Relaxed crystal structures

CdAlBiTe (Pca21), relaxed in r2SCAN+rVV10:
{"group": "Pca2_1", "cell": {"a": 7.839, "b": 9.047, "c": 7.442}, "sites": [["Al", "4a", 0.0776, 0.1193, 0], ["Cd", "4a", 0.0846, 0.6436, 0.0226], ["Bi", "4a", 0.0976, 0.1168, 0.3678], ["Te", "4a", 0.07, 0.6282, 0.4047]]}
